Relaxed structures: P-1 HfZrO4(101) [baddeleyite (-101)] on Pmc21 AlInN2(110) [wurtzite (10-10)]

1 cell of HfZrO4(101) on 1 of AlInN2(110), with [010] along [001]; the film is strained by +3.4% and −1.5% in the plane and −1.5% along its normal. The learned potential PET-MAD placed the film on the substrate, for up to three pairs of terminations. DFT then relaxed up to 6 Å on each side of the interface, with the rest of the substrate held and the rest of the film rigid, and the same atoms of each slab alone.

The strained slab of P-1 HfZrO4(101) [baddeleyite (-101)] alone (10 Hf, 40 O and 10 Zr atoms), relaxed in r2SCAN+rVV10:
60
Lattice="5.3682 0 0 0 6.6342 0 0 0 33.6" pbc="T T F"
O 2.53 1.401 7.153
O 3.869 4.426 7.794
O 1.369 4.743 8.07
Hf 2.781 6.294 8.1
Hf 2.56 3.018 8.285
O 4.677 6.567 8.817
Zr 5.158 4.55 9.509
O 2.068 0.463 9.695
O 4.043 2.611 9.675
O 1.229 2.946 9.893
Zr 0.13 1.091 10.25
O 3.287 4.749 10.684
O 0.481 5.707 11.04
Hf 2.828 2.85 11.562
O 3.888 0.912 11.667
O 1.318 1.4 12.019
Hf 2.338 6.062 11.965
O 1.782 4.116 12.722
O 4.456 3.056 12.788
Zr 5.052 1.115 13.488
O 3.985 5.802 13.61
O 1.224 6.278 13.877
Zr 0.157 4.332 13.998
O 0.754 2.393 14.694
O 3.426 1.333 14.76
Hf 2.826 6.02 15.427
O 3.872 4.076 15.561
O 1.326 4.553 15.834
Hf 2.37 2.611 15.967
O 1.769 0.664 16.631
O 4.442 6.239 16.697
Zr 5.038 4.298 17.396
O 3.971 2.351 17.518
O 1.211 2.827 17.786
Zr 0.143 0.881 17.907
O 0.741 5.576 18.602
O 3.413 4.516 18.669
Hf 2.813 2.569 19.335
O 3.859 0.625 19.47
O 1.313 1.102 19.743
Hf 2.357 5.793 19.876
O 1.756 3.847 20.54
O 4.429 2.787 20.605
Zr 5.01 0.853 21.348
O 3.965 5.521 21.383
O 1.194 5.991 21.692
Zr 0.131 4.038 21.81
O 3.278 1.123 22.479
O 0.649 2.115 22.616
Hf 2.798 5.777 23.158
O 3.842 3.863 23.422
O 1.339 4.282 23.69
Hf 2.425 2.339 23.921
O 4.614 6.119 24.078
O 1.882 0.338 24.54
Zr 5.175 4.011 25.119
O 3.998 2.186 25.349
Zr 0.072 0.625 25.444
O 1.134 2.542 25.587
O 5.365 5.5 26.45

The interface (14 Al, 10 Hf, 14 In, 28 N, 40 O and 10 Zr atoms), relaxed in r2SCAN+rVV10:
116
Lattice="5.3682 0 0 0 6.6342 0 0 0 51.84" pbc="T T F"
N 4.524 0.825 6.741
In 2.784 4.369 6.78
N 4.824 4.432 6.755
Al 2.799 0.988 7.051
In 5.324 2.567 7.541
N 1.851 6.121 7.481
Al 5.327 6.021 7.551
N 2.12 2.564 7.715
In 2.69 5.978 9.541
N 4.867 6.08 9.475
N 4.568 2.471 9.601
Al 2.7 2.615 9.587
N 1.886 1.12 10.374
Al 5.367 1.007 10.454
N 2.163 4.17 10.545
In 5.346 4.237 10.474
In 2.688 0.996 12.35
N 4.87 1.065 12.31
Al 2.695 4.236 12.394
N 4.572 4.103 12.47
N 1.888 2.763 13.235
Al 0.011 2.63 13.31
N 2.185 5.801 13.394
In 0.004 5.87 13.355
In 2.688 2.626 15.206
N 4.87 2.695 15.166
Al 2.695 5.865 15.25
N 4.572 5.733 15.325
N 1.888 4.392 16.09
N 2.185 0.796 16.25
In 0.004 0.865 16.21
Al 0.011 4.26 16.166
N 4.87 4.324 18.022
Al 2.695 0.861 18.106
In 2.688 4.255 18.061
N 4.572 0.728 18.181
N 1.888 6.022 18.946
Al 0.011 5.889 19.022
N 2.185 2.426 19.105
In 0.004 2.495 19.066
Al 2.686 2.497 20.947
In 2.678 5.895 20.943
N 4.861 5.913 20.863
N 4.563 2.34 21.04
Al 0.017 0.839 21.842
N 1.888 1.044 21.797
In 5.339 4.097 21.942
N 2.155 4.046 21.969
N 4.877 0.81 23.656
In 2.667 1.114 23.792
Al 2.62 4.174 23.829
N 4.49 3.935 23.925
N 2.233 5.851 24.633
Al 5.17 2.351 24.729
N 1.669 2.808 24.847
In 0.086 5.631 24.789
O 3.939 1.739 25.967
O 3.901 4.474 26.689
Zr 2.791 6.269 26.68
Zr 2.474 2.972 26.91
O 1.267 4.848 26.935
O 1.594 1.074 27.417
O 4.449 6.567 27.875
Hf 5.129 4.623 28.438
O 4.066 2.697 28.596
O 1.286 3.128 28.821
Hf 0.182 1.243 28.986
O 0.874 5.934 29.594
O 3.507 4.865 29.755
Zr 2.895 2.934 30.415
O 3.965 0.979 30.549
O 1.354 1.449 30.803
Zr 2.433 6.14 30.946
O 1.827 4.204 31.639
O 4.522 3.143 31.705
Hf 5.122 1.196 32.372
O 4.076 5.886 32.506
O 1.254 6.363 32.779
Hf 0.21 4.421 32.913
O 3.506 1.415 33.642
O 0.811 2.475 33.576
Zr 2.91 6.108 34.341
O 3.977 4.161 34.463
O 1.37 4.637 34.731
Zr 2.437 2.691 34.852
O 1.84 0.752 35.547
O 4.535 6.326 35.614
Hf 5.135 4.379 36.281
O 4.09 2.435 36.415
O 1.268 2.912 36.688
Hf 0.223 0.969 36.821
O 0.824 5.657 37.485
O 3.519 4.598 37.55
Zr 2.923 2.657 38.25
O 3.99 0.71 38.372
O 1.383 1.186 38.64
Zr 2.45 5.874 38.76
O 4.549 2.875 39.523
O 1.853 3.935 39.456
O 4.084 5.591 40.226
Hf 5.098 0.931 40.292
O 1.288 6.074 40.573
Hf 0.227 4.145 40.691
O 3.233 1.291 41.197
O 0.68 2.248 41.567
Zr 2.893 5.905 41.999
O 3.988 4.046 42.361
O 4.83 6.544 42.537
O 1.437 4.383 42.575
Zr 2.549 2.445 42.733
O 2.074 0.43 43.434
Hf 5.317 3.973 43.969
Hf 0.171 0.708 44.147
O 4.124 2.253 44.192
O 1.262 2.564 44.461
O 5.263 5.6 45.09

The strained slab of P-1 HfZrO4(101) [baddeleyite (-101)] alone (10 Hf, 40 O and 10 Zr atoms), relaxed in r2SCAN+rVV10:
60
Lattice="5.3682 0 0 0 6.6342 0 0 0 33.6" pbc="T T F"
O 2.769 1.47 7.165
O 3.902 4.43 8.037
Zr 2.842 6.347 8.165
O 1.4 4.786 8.27
Zr 2.578 2.958 8.486
O 4.66 6.633 9.069
O 2.027 0.849 9.546
Hf 5.197 4.629 9.697
O 4.11 2.685 9.922
O 1.243 3.103 10.191
Hf 0.199 1.19 10.452
O 3.419 4.856 10.985
O 0.683 5.844 11.13
Zr 2.9 2.928 11.798
O 3.968 0.972 11.91
O 1.369 1.445 12.23
Zr 2.416 6.117 12.263
O 1.834 4.18 12.997
O 4.529 3.12 13.064
Hf 5.129 1.173 13.73
O 4.083 5.863 13.864
O 1.262 6.34 14.137
Hf 0.217 4.397 14.271
O 0.818 2.451 14.935
O 3.513 1.391 15
Zr 2.917 6.085 15.7
O 3.984 4.138 15.822
O 1.377 4.614 16.09
Zr 2.444 2.667 16.21
O 1.847 0.729 16.906
O 4.543 6.303 16.973
Hf 5.143 4.356 17.639
O 4.097 2.412 17.773
O 1.275 2.889 18.046
Hf 0.23 0.946 18.18
O 0.831 5.634 18.843
O 3.526 4.574 18.909
Zr 2.93 2.633 19.609
O 3.997 0.687 19.73
O 1.39 1.162 19.998
Zr 2.457 5.85 20.119
O 1.86 3.912 20.815
O 4.556 2.851 20.881
O 4.091 5.568 21.585
Hf 5.105 0.907 21.651
O 1.295 6.051 21.932
Hf 0.234 4.122 22.05
O 3.24 1.268 22.555
O 0.687 2.224 22.925
Zr 2.9 5.881 23.357
O 3.995 4.023 23.72
O 1.444 4.36 23.933
O 4.837 6.52 23.895
Zr 2.557 2.421 24.092
O 2.081 0.406 24.793
Hf 5.324 3.95 25.328
Hf 0.178 0.684 25.506
O 4.131 2.23 25.55
O 1.27 2.54 25.82
O 5.27 5.577 26.449
